Relaxed structures: P-4m2 AlInP2(100) [zincblende (110)] on I4/mmm Bi2O2Se(103)

3 cells of AlInP2(100) on 2 of Bi2O2Se(103), with [010] along [010]; the film is strained by −1.0% and −2.9% in the plane and +1.3% along its normal. The learned potential PET-MAD placed the film on the substrate, for up to three pairs of terminations. DFT then relaxed up to 6 Å on each side of the interface, with the rest of the substrate held and the rest of the film rigid, and the same atoms of each slab alone.

The interface (15 Al, 32 Bi, 15 In, 32 O, 30 P and 16 Se atoms), relaxed in r2SCAN+rVV10:
140
Lattice="3.8845 0 0 0 16.8887 0 0 0 56" pbc="T T F"
O 1.914 6.685 7.288
O 3.856 15.13 7.288
Bi 1.919 4.446 7.817
Bi 3.861 12.89 7.817
Se 3.872 1.992 8.082
Bi 3.804 7.522 8.122
Se 1.93 10.436 8.082
Bi 1.862 15.966 8.122
O 3.864 5.377 8.627
O 1.922 13.822 8.627
O 1.933 4.138 10.012
O 3.875 12.583 10.012
Bi 1.938 1.848 10.416
Bi 3.88 10.293 10.416
Se 1.968 7.634 10.646
Se 0.026 16.078 10.646
Bi 3.873 4.982 10.966
Bi 1.931 13.427 10.966
O 3.877 2.798 11.434
O 1.934 11.242 11.434
O 1.942 1.405 12.797
O 0 9.85 12.797
Bi 0 7.597 13.333
Bi 1.942 16.041 13.333
Se 1.942 4.957 13.5
Se 0 13.402 13.5
Bi 0 2.318 13.668
Bi 1.942 10.763 13.668
O 0 0.065 14.203
O 1.942 8.509 14.203
O 0 7.169 15.609
O 1.942 15.614 15.609
Bi 0 4.916 16.145
Bi 1.942 13.361 16.145
Se 1.942 2.277 16.312
Se 0 10.721 16.312
Bi 1.942 8.082 16.479
Bi 0 16.527 16.479
O 1.942 5.829 17.015
O 0 14.274 17.015
O 0 4.489 18.421
O 1.942 12.933 18.421
Bi 0 2.236 18.956
Bi 1.942 10.68 18.956
Se 0 8.041 19.123
Se 1.942 16.485 19.123
Bi 1.942 5.402 19.291
Bi 0 13.846 19.291
O 1.942 3.149 19.826
O 0 11.593 19.826
O 0 1.809 21.232
O 1.942 10.253 21.232
Bi 1.942 8 21.768
Bi 0 16.444 21.768
Se 0 5.361 21.935
Se 1.942 13.805 21.935
Bi 1.942 2.721 22.102
Bi 0 11.166 22.102
O 1.942 0.469 22.638
O 0 8.913 22.638
O 0.011 15.972 24.015
O 1.936 7.625 24.071
Se 1.943 11.038 24.706
Bi 1.907 5.275 24.774
Bi 3.877 8.542 24.845
Bi 0.038 13.727 24.85
Bi 1.943 16.884 24.831
Se 0.015 2.885 24.867
O 1.955 14.733 25.543
O 3.876 6.314 25.658
O 1.911 4.867 27.051
O 0.195 13.184 27.069
Se 3.86 0.251 27.199
Bi 1.747 2.415 27.671
Bi 1.815 11.5 27.677
Bi 3.862 5.686 27.891
Bi 1.381 14.918 28.069
Se 3.848 9.456 28.187
O 0.023 3.58 28.792
O 3.586 14.989 29.365
P 1.896 6.942 30.126
P 1.891 1.496 30.276
P 1.694 12.527 30.312
Al 3.836 2.806 30.444
Al 3.842 8.28 30.386
Al 3.624 13.835 30.652
In 1.869 5.624 32.302
In 1.82 16.785 32.279
P 3.809 4.062 32.423
P 3.765 9.517 32.388
In 1.817 11.076 32.369
P 3.758 15.221 32.525
P 1.838 1.389 34.353
Al 3.783 2.73 34.395
P 1.835 7.021 34.403
Al 3.776 8.32 34.44
P 1.835 12.612 34.38
Al 3.776 13.941 34.473
P 3.778 3.953 36.441
In 1.834 5.535 36.441
P 3.778 9.582 36.441
In 1.834 11.165 36.441
P 3.778 15.212 36.441
In 1.834 16.794 36.441
P 1.836 1.404 38.467
Al 3.778 2.716 38.466
P 1.836 7.033 38.467
Al 3.778 8.346 38.466
P 1.836 12.663 38.467
Al 3.778 13.975 38.466
P 3.778 3.953 40.492
In 1.834 5.535 40.492
P 3.778 9.582 40.492
In 1.834 11.165 40.492
P 3.778 15.212 40.492
In 1.834 16.794 40.492
P 1.836 1.404 42.518
Al 3.778 2.716 42.517
P 1.836 7.033 42.518
Al 3.778 8.346 42.517
P 1.836 12.663 42.518
Al 3.778 13.975 42.517
In 1.837 5.512 44.504
In 1.837 11.142 44.504
In 1.837 16.771 44.504
P 3.78 3.926 44.56
P 3.78 9.555 44.56
P 3.78 15.185 44.56
P 1.842 1.376 46.556
Al 3.784 2.693 46.625
P 1.842 7.005 46.556
Al 3.784 8.323 46.625
P 1.842 12.635 46.556
Al 3.784 13.952 46.625
In 1.836 5.108 48.154
In 1.836 10.738 48.154
In 1.836 16.367 48.154
P 3.78 3.737 48.752
P 3.78 9.366 48.752
P 3.78 14.996 48.752

The strained slab of P-4m2 AlInP2(100) [zincblende (110)] alone (15 Al, 15 In and 30 P atoms), relaxed in r2SCAN+rVV10:
60
Lattice="3.8845 0 0 0 16.8887 0 0 0 32" pbc="T T F"
P 1.836 1.27 6.647
P 1.837 6.899 6.647
P 1.837 12.528 6.647
Al 3.778 2.322 7.364
Al 3.779 7.951 7.364
Al 3.779 13.581 7.364
In 1.837 5.553 8.824
In 1.837 11.183 8.824
In 1.837 16.813 8.824
P 3.779 3.971 9.016
P 3.779 9.6 9.015
P 3.779 15.23 9.015
P 1.837 1.356 10.948
P 1.837 6.986 10.948
P 1.837 12.616 10.948
Al 3.779 2.69 11.019
Al 3.78 8.32 11.019
Al 3.779 13.949 11.019
P 3.779 3.945 13.017
In 1.836 5.528 13.017
P 3.779 9.575 13.017
In 1.836 11.157 13.017
P 3.779 15.204 13.017
In 1.836 16.787 13.017
P 1.838 1.396 15.042
Al 3.779 2.709 15.041
P 1.838 7.026 15.042
Al 3.779 8.338 15.041
P 1.838 12.655 15.042
Al 3.779 13.968 15.041
P 3.779 3.945 17.068
In 1.836 5.528 17.067
P 3.779 9.575 17.068
In 1.836 11.157 17.067
P 3.779 15.204 17.068
In 1.836 16.787 17.067
P 1.838 1.396 19.093
Al 3.779 2.709 19.093
P 1.838 7.026 19.093
Al 3.779 8.338 19.093
P 1.838 12.655 19.093
Al 3.779 13.968 19.093
P 3.782 3.918 21.135
In 1.839 5.505 21.079
P 3.782 9.548 21.135
In 1.839 11.134 21.079
P 3.782 15.177 21.135
In 1.839 16.764 21.079
P 1.844 1.368 23.131
P 1.844 6.998 23.131
P 1.844 12.627 23.131
Al 3.786 2.686 23.2
Al 3.786 8.315 23.2
Al 3.786 13.945 23.2
In 1.838 5.101 24.729
In 1.838 10.73 24.729
In 1.838 16.36 24.729
P 3.782 3.729 25.327
P 3.782 9.359 25.327
P 3.782 14.989 25.327

The interface (15 Al, 32 Bi, 15 In, 32 O, 30 P and 16 Se atoms), relaxed in r2SCAN+rVV10:
140
Lattice="3.8845 0 0 0 16.8887 0 0 0 56" pbc="T T F"
O 1.914 6.685 7.184
O 3.856 15.13 7.184
Bi 1.919 4.446 7.713
Bi 3.861 12.89 7.713
Se 3.872 1.992 7.978
Bi 3.804 7.522 8.017
Se 1.93 10.436 7.978
Bi 1.862 15.966 8.017
O 3.864 5.377 8.522
O 1.922 13.822 8.522
O 1.933 4.138 9.908
O 3.875 12.583 9.908
Bi 1.938 1.848 10.311
Bi 3.88 10.293 10.311
Se 1.968 7.634 10.541
Se 0.026 16.078 10.541
Bi 3.873 4.982 10.861
Bi 1.931 13.427 10.861
O 3.877 2.798 11.329
O 1.934 11.242 11.329
O 1.942 1.405 12.693
O 0 9.85 12.693
Bi 0 7.597 13.228
Bi 1.942 16.041 13.228
Se 1.942 4.957 13.396
Se 0 13.402 13.396
Bi 0 2.318 13.563
Bi 1.942 10.763 13.563
O 0 0.065 14.098
O 1.942 8.509 14.098
O 0 7.169 15.504
O 1.942 15.614 15.504
Bi 0 4.916 16.04
Bi 1.942 13.361 16.04
Se 1.942 2.277 16.207
Se 0 10.721 16.207
Bi 1.942 8.082 16.375
Bi 0 16.527 16.375
O 1.942 5.829 16.91
O 0 14.274 16.91
O 0 4.489 18.316
O 1.942 12.933 18.316
Bi 0 2.236 18.851
Bi 1.942 10.68 18.851
Se 0 8.041 19.019
Se 1.942 16.485 19.019
Bi 1.942 5.402 19.186
Bi 0 13.846 19.186
O 1.942 3.149 19.722
O 0 11.593 19.722
O 0 1.809 21.127
O 1.942 10.253 21.127
Bi 1.942 8 21.663
Bi 0 16.444 21.663
Se 0 5.361 21.83
Se 1.942 13.805 21.83
Bi 1.942 2.721 21.998
Bi 0 11.166 21.998
O 1.942 0.469 22.533
O 0 8.913 22.533
O 1.952 7.455 23.864
O 0.002 16.092 23.96
Bi 2.018 5.284 24.426
Se 0.019 2.579 24.627
Bi 0.005 13.867 24.581
Bi 1.92 0.182 24.777
Bi 0.08 8.42 24.842
Se 1.733 11.194 24.763
O 0.061 6.143 25.3
O 1.928 14.761 25.43
O 2.057 4.965 26.776
O 3.807 13.279 26.814
Se 1.916 8.331 27.104
Bi 0.014 11.101 27.181
Bi 0.101 5.945 27.507
Bi 2.15 2.848 27.633
Bi 2.034 14.36 27.762
Se 0.05 16.636 27.775
O 0.184 3.782 28.151
O 1.724 11.674 28.357
P 2.963 8.08 30.249
In 0.463 0.609 30.308
P 2.413 2.188 30.332
In 1.335 12.071 30.442
P 3.248 13.643 30.354
In 1.021 6.719 30.879
Al 2.679 3.43 32.321
P 1.023 10.444 32.334
P 0.965 16.06 32.336
P 0.761 4.761 32.355
Al 2.957 9.118 32.368
Al 2.938 14.736 32.389
In 0.921 0.662 34.367
P 2.857 2.25 34.382
In 0.892 6.284 34.407
P 2.848 7.872 34.397
In 0.926 11.924 34.382
P 2.864 13.498 34.409
Al 2.856 3.489 36.416
P 0.914 4.801 36.417
Al 2.856 9.118 36.416
P 0.914 10.431 36.417
Al 2.856 14.748 36.416
P 0.914 16.06 36.417
In 0.912 0.67 38.442
P 2.856 2.252 38.442
In 0.912 6.299 38.442
P 2.856 7.882 38.442
In 0.912 11.929 38.442
P 2.856 13.511 38.442
Al 2.856 3.489 40.467
P 0.914 4.801 40.468
Al 2.856 9.118 40.467
P 0.914 10.431 40.468
Al 2.856 14.748 40.467
P 0.914 16.06 40.468
In 0.912 0.67 42.493
P 2.856 2.252 42.493
In 0.912 6.299 42.493
P 2.856 7.882 42.493
In 0.912 11.929 42.493
P 2.856 13.511 42.493
Al 2.859 3.512 44.486
Al 2.859 9.142 44.486
Al 2.859 14.771 44.486
P 0.917 4.838 44.552
P 0.917 10.467 44.552
P 0.917 16.097 44.552
P 2.862 2.228 46.481
P 2.862 7.858 46.481
P 2.862 13.487 46.481
In 0.92 0.654 46.669
In 0.92 6.284 46.669
In 0.92 11.913 46.669
Al 2.856 3.873 48.131
Al 2.856 9.503 48.131
Al 2.856 15.133 48.131
P 0.915 4.92 48.837
P 0.915 10.55 48.837
P 0.915 16.179 48.837

The strained slab of P-4m2 AlInP2(100) [zincblende (110)] alone (15 Al, 15 In and 30 P atoms), relaxed in r2SCAN+rVV10:
60
Lattice="3.8845 0 0 0 16.8887 0 0 0 32" pbc="T T F"
P 2.851 2.438 6.661
P 2.851 8.067 6.661
P 2.85 13.697 6.661
In 0.908 1.053 7.243
In 0.908 6.683 7.243
In 0.908 12.312 7.243
Al 2.851 3.466 8.791
Al 2.851 9.096 8.791
Al 2.851 14.725 8.791
P 0.909 4.796 8.857
P 0.909 10.425 8.857
P 0.909 16.055 8.857
In 0.909 0.665 10.904
P 2.851 2.252 10.868
In 0.909 6.294 10.904
P 2.851 7.882 10.868
In 0.909 11.924 10.904
P 2.851 13.511 10.868
Al 2.85 3.47 12.908
P 0.909 4.782 12.908
Al 2.85 9.099 12.908
P 0.909 10.412 12.908
Al 2.85 14.729 12.908
P 0.909 16.041 12.908
In 0.907 0.651 14.934
P 2.85 2.233 14.934
In 0.907 6.28 14.934
P 2.85 7.863 14.934
In 0.907 11.91 14.934
P 2.85 13.492 14.934
Al 2.85 3.47 16.959
P 0.909 4.782 16.959
Al 2.85 9.099 16.959
P 0.909 10.412 16.959
Al 2.85 14.729 16.959
P 0.909 16.041 16.959
In 0.907 0.651 18.985
P 2.85 2.233 18.985
In 0.907 6.28 18.985
P 2.85 7.863 18.985
In 0.907 11.91 18.985
P 2.85 13.492 18.985
Al 2.853 3.493 20.978
P 0.912 4.819 21.044
Al 2.853 9.123 20.978
P 0.912 10.448 21.044
Al 2.853 14.752 20.978
P 0.912 16.078 21.044
P 2.857 2.209 22.973
P 2.857 7.839 22.973
P 2.857 13.468 22.973
In 0.915 0.635 23.16
In 0.915 6.264 23.16
In 0.915 11.894 23.16
Al 2.85 3.854 24.622
Al 2.85 9.484 24.622
Al 2.85 15.114 24.622
P 0.909 4.901 25.328
P 0.909 10.531 25.328
P 0.909 16.16 25.328
